Relaxed structures from a DFT study of Ga on Si's site at the Frank partial of interstitial type in Si (Fd-3m)

They can include metastable forms and reference structures, such as a clean host or a free molecule. Learned potentials proposed many of the starting structures, and made any amorphous part.

The defect in the dipole's cell (GaSi623, charge -1), relaxed in r2SCAN:
624
Lattice="20.0514 -20.3168 -0.0005 20.2121 20.3168 -0.0013 0 0 15.3992" pbc="T T T"
Si 25.355 -12.392 0.02
Si 18.649 -9.755 0.019
Si 14.116 -9.163 0.003
Si 20.897 -9.007 0.039
Si 14.133 -6.772 0.042
Si 25.567 6.783 0.039
Si 18.797 9.021 0.039
Si 25.581 9.176 0.001
Si 21.046 9.771 0.017
Si 14.334 12.402 0.019
Si 25.371 -10.049 0.058
Si 27.655 -9.519 0.102
Si 27.652 -7.137 0.118
Si 20.922 -6.657 0.079
Si 29.914 -6.554 0.13
Si 23.2 -5.969 0.1
Si 16.367 -5.898 0.067
Si 23.245 -3.593 0.139
Si 16.381 -3.518 0.118
Si 11.798 -2.813 0.12
Si 18.659 -2.738 0.128
Si 21.037 2.75 0.127
Si 27.905 2.819 0.115
Si 23.317 3.529 0.115
Si 16.451 3.605 0.14
Si 23.331 5.91 0.065
Si 16.494 5.981 0.1
Si 9.776 6.563 0.132
Si 18.773 6.67 0.078
Si 12.04 7.146 0.119
Si 12.036 9.528 0.102
Si 14.321 10.059 0.059
Si 29.934 -4.16 0.175
Si 25.53 -2.883 0.165
Si 18.71 -0.365 0.192
Si 20.986 0.377 0.191
Si 14.164 2.896 0.168
Si 9.756 4.166 0.177
Si 25.523 -0.46 0.275
Si 14.173 0.474 0.28
Si 11.913 -0.295 0.425
Si 27.782 0.306 0.421
Si 8.299 -1.339 1.472
Si 31.396 1.348 1.465
Si 6.012 -1.136 1.597
Si 33.735 -1.107 1.648
Si 33.688 1.158 1.603
Si 35.843 -1.94 1.738
Si 5.952 1.126 1.654
Si 3.842 1.956 1.737
Si 37.822 1.979 1.735
Si 22.085 18.349 1.731
Si 19.938 19.159 1.747
Si 19.754 -19.146 1.756
Si 17.56 -15.996 1.836
Si 6.384 -4.769 1.839
Si 8.502 -3.635 1.839
Si 31.192 3.646 1.831
Si 33.305 4.791 1.843
Si 22.129 16.008 1.834
Si 24.116 -16.061 1.869
Si 19.753 -15.203 1.855
Si 26.441 -13.251 1.944
Si 13.077 -13.204 1.87
Si 19.753 -12.872 1.898
Si 15.262 -12.231 1.888
Si 21.987 -12.143 1.92
Si 15.271 -9.874 1.926
Si 10.808 -9.576 1.89
Si 17.499 -9.018 1.947
Si 10.854 -7.197 1.887
Si 33.329 -4.733 1.898
Si 35.623 -4.241 1.867
Si 6.36 4.74 1.898
Si 28.843 7.209 1.883
Si 22.194 9.03 1.945
Si 28.886 9.588 1.889
Si 24.423 9.886 1.923
Si 17.704 12.154 1.919
Si 24.43 12.244 1.885
Si 19.938 12.885 1.896
Si 26.613 13.222 1.864
Si 13.252 13.259 1.946
Si 19.934 15.217 1.852
Si 28.739 -10.438 2.031
Si 22.009 -9.808 1.961
Si 24.284 -9.181 1.986
Si 30.999 -7.489 2.04
Si 24.307 -6.817 2.021
Si 17.517 -6.656 1.989
Si 26.586 -6.198 2.046
Si 12.975 -6.032 1.97
Si 19.779 -5.881 2.007
Si 12.965 -3.595 2.035
Si 19.812 -3.518 2.049
Si 15.226 -2.736 2.05
Si 24.472 2.748 2.047
Si 19.883 3.529 2.048
Si 26.734 3.604 2.028
Si 19.916 5.893 2.006
Si 26.723 6.043 1.968
Si 13.107 6.21 2.047
Si 22.179 6.668 1.986
Si 15.387 6.829 2.022
Si 8.693 7.499 2.042
Si 15.408 9.192 1.985
Si 17.684 9.819 1.962
Si 10.954 10.448 2.031
Si 26.624 -3.79 2.081
Si 28.902 -3.146 2.133
Si 22.1 -2.787 2.067
Si 22.125 -0.41 2.124
Si 17.569 0.422 2.124
Si 17.595 2.799 2.067
Si 10.791 3.158 2.136
Si 13.069 3.802 2.083
Si 15.303 -0.34 2.177
Si 24.392 0.351 2.173
Si 28.816 -0.708 2.419
Si 10.877 0.719 2.425
Si 8.826 -0.069 3.334
Si 30.866 0.083 3.328
Si 5.035 -1.927 3.544
Si 34.652 1.938 3.549
Si 32.539 -1.583 3.569
Si 2.88 -1.159 3.646
Si 36.809 1.174 3.648
Si 7.154 1.596 3.573
Si 20.765 -18.343 3.683
Si 36.843 -1.14 3.663
Si 2.85 1.155 3.665
Si 18.928 18.357 3.679
Si 20.831 -16 3.775
Si 23.047 -15.262 3.797
Si 16.464 -15.23 3.767
Si 16.428 -12.908 3.809
Si 23.078 -12.948 3.841
Si 18.641 -12.1 3.827
Si 11.953 -10.23 3.818
Si 9.706 -6.541 3.802
Si 5.181 -4.216 3.755
Si 9.726 -4.151 3.787
Si 32.248 -3.868 3.818
Si 7.444 3.882 3.819
Si 29.971 4.163 3.781
Si 34.507 4.229 3.756
Si 29.989 6.555 3.8
Si 32.121 7.724 3.796
Si 27.741 10.247 3.815
Si 21.049 12.112 3.825
Si 27.784 12.612 3.794
Si 23.263 12.919 3.807
Si 16.614 12.962 3.841
Si 23.225 15.241 3.765
Si 16.641 15.276 3.795
Si 18.858 16.014 3.773
Si 25.357 -12.39 3.87
Si 25.373 -10.047 3.908
Si 18.647 -9.759 3.868
Si 14.114 -9.164 3.854
Si 20.896 -9.009 3.889
Si 14.132 -6.773 3.893
Si 20.921 -6.658 3.929
Si 23.2 -5.969 3.949
Si 16.366 -5.899 3.917
Si 23.329 5.911 3.915
Si 16.494 5.981 3.949
Si 18.774 6.669 3.928
Si 25.565 6.784 3.889
Si 18.798 9.02 3.889
Si 25.58 9.177 3.851
Si 21.046 9.77 3.867
Si 14.322 10.058 3.909
Si 14.335 12.401 3.871
Si 27.657 -9.516 3.952
Si 27.654 -7.134 3.968
Si 29.917 -6.551 3.98
Si 29.936 -4.154 4.024
Si 23.243 -3.593 3.989
Si 16.38 -3.518 3.968
Si 25.529 -2.884 4.015
Si 11.797 -2.812 3.97
Si 18.658 -2.738 3.978
Si 18.709 -0.366 4.041
Si 20.983 0.377 4.04
Si 21.036 2.75 3.977
Si 27.898 2.824 3.967
Si 14.164 2.896 4.017
Si 23.316 3.53 3.965
Si 16.451 3.605 3.99
Si 9.756 4.166 4.026
Si 9.776 6.563 3.982
Si 12.04 7.146 3.969
Si 12.037 9.528 3.952
Si 25.52 -0.461 4.126
Si 14.173 0.474 4.13
Si 11.913 -0.295 4.275
Si 27.781 0.305 4.27
Si 8.3 -1.339 5.322
Si 31.391 1.35 5.318
Si 6.012 -1.136 5.447
Si 33.679 1.148 5.443
Si 33.732 -1.114 5.503
Si 5.958 1.126 5.505
Si 19.749 -19.146 5.601
Si 35.844 -1.941 5.589
Si 3.849 1.956 5.589
Si 37.813 1.978 5.585
Si 22.087 18.35 5.582
Si 19.941 19.159 5.6
Si 24.118 -16.06 5.719
Si 17.558 -15.996 5.687
Si 19.753 -15.204 5.705
Si 13.078 -13.209 5.716
Si 19.752 -12.873 5.748
Si 15.262 -12.233 5.738
Si 10.806 -9.572 5.741
Si 10.853 -7.194 5.737
Si 6.385 -4.769 5.689
Si 33.328 -4.727 5.748
Si 35.624 -4.242 5.719
Si 8.503 -3.635 5.689
Si 31.189 3.647 5.686
Si 6.362 4.741 5.748
Si 33.307 4.782 5.691
Si 28.841 7.209 5.735
Si 28.886 9.589 5.739
Si 24.43 12.244 5.736
Si 19.938 12.885 5.746
Si 26.613 13.222 5.715
Si 19.934 15.216 5.703
Si 22.129 16.008 5.684
Si 26.442 -13.25 5.794
Si 21.987 -12.144 5.769
Si 15.271 -9.875 5.775
Si 22.009 -9.809 5.811
Si 24.284 -9.181 5.835
Si 17.499 -9.019 5.797
Si 17.517 -6.657 5.838
Si 12.975 -6.031 5.821
Si 26.72 6.043 5.819
Si 22.179 6.668 5.837
Si 22.195 9.03 5.795
Si 15.409 9.191 5.835
Si 17.684 9.821 5.811
Si 24.424 9.886 5.774
Si 17.704 12.156 5.769
Si 13.251 13.263 5.794
Si 28.74 -10.437 5.88
Si 30.999 -7.488 5.89
Si 24.307 -6.817 5.871
Si 26.587 -6.198 5.896
Si 19.779 -5.882 5.857
Si 26.624 -3.791 5.931
Si 12.965 -3.595 5.885
Si 19.811 -3.518 5.899
Si 22.099 -2.787 5.917
Si 15.226 -2.736 5.9
Si 24.469 2.748 5.898
Si 17.595 2.799 5.917
Si 19.884 3.529 5.898
Si 26.731 3.605 5.883
Si 13.069 3.802 5.933
Si 19.916 5.893 5.857
Si 13.107 6.21 5.897
Si 15.388 6.828 5.871
Si 8.693 7.5 5.891
Si 10.954 10.449 5.881
Si 28.902 -3.145 5.984
Si 22.123 -0.41 5.972
Si 15.303 -0.34 6.027
Si 17.569 0.422 5.974
Si 24.388 0.351 6.023
Si 10.791 3.158 5.986
Si 28.815 -0.706 6.27
Si 10.877 0.719 6.275
Si 8.827 -0.07 7.185
Si 30.863 0.084 7.182
Si 5.035 -1.927 7.395
Si 32.536 -1.582 7.426
Si 7.155 1.596 7.426
Si 34.65 1.94 7.379
Si 20.764 -18.343 7.528
Si 2.881 -1.159 7.498
Si 36.839 -1.14 7.516
Si 2.849 1.155 7.512
Si 36.807 1.174 7.501
Si 18.926 18.357 7.53
Si 20.83 -16 7.625
Si 23.047 -15.262 7.647
Si 16.463 -15.231 7.619
Si 5.181 -4.216 7.605
Si 9.726 -4.151 7.638
Si 29.969 4.163 7.637
Si 34.506 4.228 7.607
Si 32.12 7.723 7.643
Si 27.784 12.612 7.644
Si 23.225 15.241 7.615
Si 16.64 15.277 7.648
Si 18.858 16.014 7.624
Si 16.428 -12.909 7.659
Si 23.078 -12.948 7.691
Si 25.357 -12.391 7.72
Si 18.641 -12.1 7.676
Si 11.953 -10.231 7.666
Si 18.647 -9.759 7.718
Si 14.114 -9.165 7.703
Si 20.895 -9.01 7.739
Si 14.132 -6.773 7.742
Si 9.706 -6.541 7.653
Si 32.247 -3.868 7.669
Si 7.444 3.882 7.67
Si 29.988 6.554 7.651
Si 25.565 6.783 7.742
Si 18.797 9.021 7.738
Si 25.58 9.177 7.702
Si 21.046 9.771 7.717
Si 27.741 10.247 7.665
Si 21.05 12.112 7.675
Si 14.335 12.401 7.72
Si 23.263 12.919 7.657
Si 16.614 12.962 7.691
Si 25.372 -10.047 7.758
Si 27.656 -9.517 7.802
Si 27.653 -7.135 7.818
Si 20.92 -6.659 7.779
Si 29.917 -6.551 7.83
Si 23.199 -5.97 7.799
Si 16.366 -5.899 7.767
Si 23.242 -3.594 7.839
Si 16.38 -3.518 7.818
Si 11.797 -2.812 7.82
Si 18.658 -2.738 7.828
Si 21.037 2.75 7.827
Si 27.896 2.822 7.819
Si 23.316 3.529 7.817
Si 16.451 3.605 7.84
Si 23.33 5.91 7.766
Si 16.494 5.981 7.8
Si 9.776 6.564 7.831
Si 18.774 6.669 7.778
Si 12.04 7.146 7.819
Si 12.037 9.528 7.802
Si 14.321 10.058 7.757
Si 29.934 -4.155 7.875
Si 25.528 -2.886 7.866
Si 18.709 -0.366 7.891
Si 20.984 0.377 7.891
Si 14.164 2.896 7.867
Si 9.757 4.167 7.876
Si 25.516 -0.463 7.974
Si 14.174 0.474 7.98
Si 11.914 -0.294 8.125
Si 27.773 0.302 8.12
Si 8.3 -1.339 9.173
Si 31.388 1.351 9.171
Si 6.012 -1.136 9.298
Si 33.68 1.16 9.279
Si 19.75 -19.146 9.447
Si 35.837 -1.938 9.442
Si 33.727 -1.104 9.36
Si 5.953 1.126 9.356
Si 3.843 1.956 9.44
Si 37.816 1.976 9.439
Si 22.085 18.35 9.432
Si 17.558 -15.998 9.538
Si 6.385 -4.769 9.54
Si 8.502 -3.635 9.54
Si 31.19 3.648 9.541
Si 33.305 4.788 9.541
Si 22.129 16.008 9.534
Si 19.938 19.159 9.451
Si 24.116 -16.061 9.569
Si 19.751 -15.205 9.554
Si 26.441 -13.251 9.644
Si 13.077 -13.205 9.564
Si 19.752 -12.873 9.598
Si 15.261 -12.231 9.588
Si 21.986 -12.145 9.619
Si 15.271 -9.874 9.625
Si 10.808 -9.576 9.592
Si 17.499 -9.018 9.646
Si 10.854 -7.197 9.587
Si 33.327 -4.73 9.597
Si 35.622 -4.24 9.57
Si 6.36 4.74 9.598
Si 28.842 7.209 9.587
Si 22.194 9.03 9.645
Si 28.886 9.587 9.589
Si 24.423 9.886 9.624
Si 17.704 12.155 9.618
Si 24.43 12.244 9.586
Si 19.938 12.885 9.596
Si 26.613 13.222 9.565
Si 13.251 13.261 9.643
Si 19.933 15.217 9.554
Si 28.739 -10.437 9.73
Si 22.008 -9.809 9.661
Si 24.283 -9.182 9.685
Si 30.999 -7.488 9.74
Si 24.305 -6.819 9.721
Si 17.517 -6.656 9.688
Si 26.584 -6.201 9.746
Si 12.975 -6.032 9.671
Si 19.779 -5.882 9.707
Si 12.966 -3.595 9.735
Si 19.812 -3.518 9.749
Si 15.226 -2.736 9.75
Si 24.472 2.746 9.749
Si 19.883 3.529 9.748
Si 26.734 3.602 9.74
Si 19.916 5.893 9.707
Si 26.723 6.041 9.67
Si 13.107 6.21 9.747
Si 22.179 6.668 9.687
Si 15.387 6.829 9.721
Si 8.693 7.5 9.741
Si 15.408 9.192 9.685
Si 17.684 9.82 9.66
Si 10.954 10.449 9.73
Si 26.621 -3.795 9.781
Si 28.896 -3.148 9.833
Si 22.099 -2.788 9.767
Si 22.124 -0.411 9.823
Si 17.569 0.422 9.824
Si 17.595 2.799 9.767
Si 10.791 3.158 9.836
Si 13.069 3.802 9.783
Si 15.303 -0.34 9.877
Si 24.39 0.349 9.874
Si 28.807 -0.714 10.109
Si 10.877 0.719 10.125
Si 8.826 -0.069 11.034
Si 30.849 0.077 11.028
Si 5.034 -1.926 11.245
Si 34.641 1.96 11.205
Si 32.526 -1.587 11.276
Si 2.879 -1.158 11.347
Si 36.784 1.181 11.342
Si 7.154 1.596 11.275
Si 20.754 -18.344 11.381
Si 36.83 -1.134 11.37
Si 2.841 1.155 11.364
Si 34.514 4.236 11.449
Si 18.917 18.36 11.379
Si 20.827 -16.001 11.475
Si 23.044 -15.263 11.497
Si 16.464 -15.221 11.465
Si 16.432 -12.902 11.509
Si 23.076 -12.949 11.541
Si 18.643 -12.095 11.526
Si 11.957 -10.232 11.517
Si 9.707 -6.542 11.502
Si 5.181 -4.216 11.455
Si 9.727 -4.151 11.487
Si 32.243 -3.869 11.514
Si 7.444 3.882 11.519
Si 29.972 4.166 11.491
Si 29.999 6.557 11.499
Si 32.127 7.722 11.496
Si 27.742 10.246 11.516
Si 21.049 12.112 11.525
Si 27.785 12.611 11.494
Si 23.262 12.92 11.507
Si 16.613 12.961 11.539
Si 23.224 15.242 11.465
Si 16.64 15.274 11.497
Si 18.855 16.017 11.473
Si 25.355 -12.392 11.57
Si 25.371 -10.049 11.608
Si 18.649 -9.756 11.568
Si 14.116 -9.164 11.554
Si 20.896 -9.008 11.589
Si 14.133 -6.772 11.592
Si 20.921 -6.658 11.628
Si 23.199 -5.971 11.649
Si 16.367 -5.898 11.617
Si 23.331 5.91 11.616
Si 16.494 5.981 11.649
Si 18.774 6.67 11.628
Si 25.567 6.783 11.592
Si 18.797 9.021 11.588
Si 25.581 9.176 11.552
Si 21.046 9.771 11.567
Si 14.321 10.059 11.608
Si 14.334 12.402 11.57
Si 27.655 -9.518 11.652
Si 27.652 -7.137 11.668
Si 29.915 -6.553 11.68
Si 29.932 -4.158 11.723
Si 23.243 -3.595 11.689
Si 16.381 -3.518 11.668
Si 25.527 -2.888 11.715
Si 11.798 -2.813 11.67
Si 18.659 -2.738 11.678
Si 18.71 -0.366 11.741
Si 20.985 0.377 11.741
Si 21.037 2.75 11.677
Si 27.908 2.813 11.671
Si 14.164 2.896 11.717
Si 23.316 3.529 11.666
Si 16.451 3.605 11.689
Si 9.756 4.166 11.726
Si 9.776 6.564 11.681
Si 12.04 7.146 11.668
Si 12.036 9.528 11.652
Si 25.522 -0.467 11.823
Si 14.174 0.474 11.829
Si 11.914 -0.295 11.975
Si 27.782 0.298 11.971
Si 8.3 -1.34 13.022
Si 31.291 1.338 13.005
Si 6.012 -1.136 13.147
Ga 33.648 1.197 13.143
Si 33.717 -1.107 13.2
Si 5.953 1.126 13.205
Si 19.731 -19.143 13.299
Si 35.818 -1.941 13.288
Si 3.843 1.956 13.288
Si 37.792 1.979 13.284
Si 22.082 18.351 13.281
Si 19.934 19.161 13.298
Si 24.116 -16.061 13.418
Si 17.552 -15.995 13.386
Si 19.748 -15.205 13.404
Si 13.082 -13.218 13.416
Si 19.751 -12.873 13.447
Si 15.261 -12.231 13.437
Si 10.808 -9.576 13.44
Si 10.855 -7.197 13.437
Si 6.385 -4.769 13.389
Si 33.328 -4.725 13.446
Si 35.626 -4.243 13.419
Si 8.503 -3.635 13.389
Si 31.19 3.621 13.383
Si 6.36 4.74 13.447
Si 33.312 4.772 13.394
Si 28.847 7.207 13.435
Si 28.888 9.586 13.439
Si 24.43 12.244 13.435
Si 19.937 12.886 13.446
Si 26.613 13.222 13.414
Si 19.932 15.218 13.402
Si 22.127 16.009 13.384
Si 26.441 -13.251 13.494
Si 21.985 -12.145 13.469
Si 15.272 -9.875 13.475
Si 22.008 -9.809 13.51
Si 24.283 -9.182 13.535
Si 17.5 -9.017 13.496
Si 17.518 -6.656 13.538
Si 12.976 -6.032 13.52
Si 26.727 6.039 13.518
Si 22.179 6.668 13.536
Si 22.194 9.03 13.495
Si 15.408 9.192 13.535
Si 17.684 9.821 13.51
Si 24.423 9.886 13.473
Si 17.703 12.157 13.468
Si 13.251 13.266 13.494
Si 28.739 -10.438 13.58
Si 31 -7.488 13.589
Si 24.305 -6.819 13.571
Si 26.584 -6.201 13.596
Si 19.779 -5.881 13.557
Si 26.622 -3.795 13.63
Si 12.966 -3.595 13.585
Si 19.812 -3.518 13.599
Si 22.1 -2.788 13.617
Si 15.226 -2.736 13.6
Si 24.473 2.746 13.597
Si 17.595 2.799 13.617
Si 19.883 3.529 13.598
Si 26.735 3.6 13.581
Si 13.069 3.802 13.632
Si 19.916 5.893 13.556
Si 13.107 6.21 13.597
Si 15.387 6.829 13.571
Si 8.692 7.499 13.591
Si 10.953 10.449 13.58
Si 28.899 -3.152 13.684
Si 22.126 -0.411 13.672
Si 15.303 -0.34 13.727
Si 24.393 0.349 13.721
Si 17.569 0.422 13.674
Si 10.791 3.158 13.686
Si 28.817 -0.716 13.976
Si 10.877 0.719 13.975
Si 8.826 -0.069 14.884
Si 30.866 0.069 14.881
Si 5.034 -1.926 15.093
Si 32.542 -1.596 15.118
Si 7.154 1.596 15.124
Si 34.649 1.956 15.11
Si 20.753 -18.344 15.226
Si 2.878 -1.158 15.195
Si 36.83 -1.133 15.206
Si 2.841 1.155 15.211
Si 36.796 1.183 15.211
Si 18.917 18.36 15.227
Si 20.827 -16.001 15.323
Si 23.044 -15.263 15.346
Si 16.465 -15.22 15.32
Si 5.18 -4.216 15.304
Si 9.726 -4.151 15.337
Si 29.975 4.166 15.325
Si 34.515 4.24 15.319
Si 32.127 7.723 15.342
Si 27.784 12.611 15.344
Si 23.224 15.242 15.314
Si 16.641 15.272 15.346
Si 18.856 16.017 15.323
Si 16.433 -12.901 15.358
Si 23.076 -12.95 15.391
Si 18.643 -12.095 15.376
Si 11.957 -10.232 15.366
Si 9.706 -6.542 15.351
Si 32.245 -3.875 15.375
Si 7.444 3.882 15.369
Si 29.999 6.557 15.35
Si 27.741 10.246 15.364
Si 21.049 12.112 15.374
Si 23.262 12.92 15.356
Si 16.614 12.96 15.392
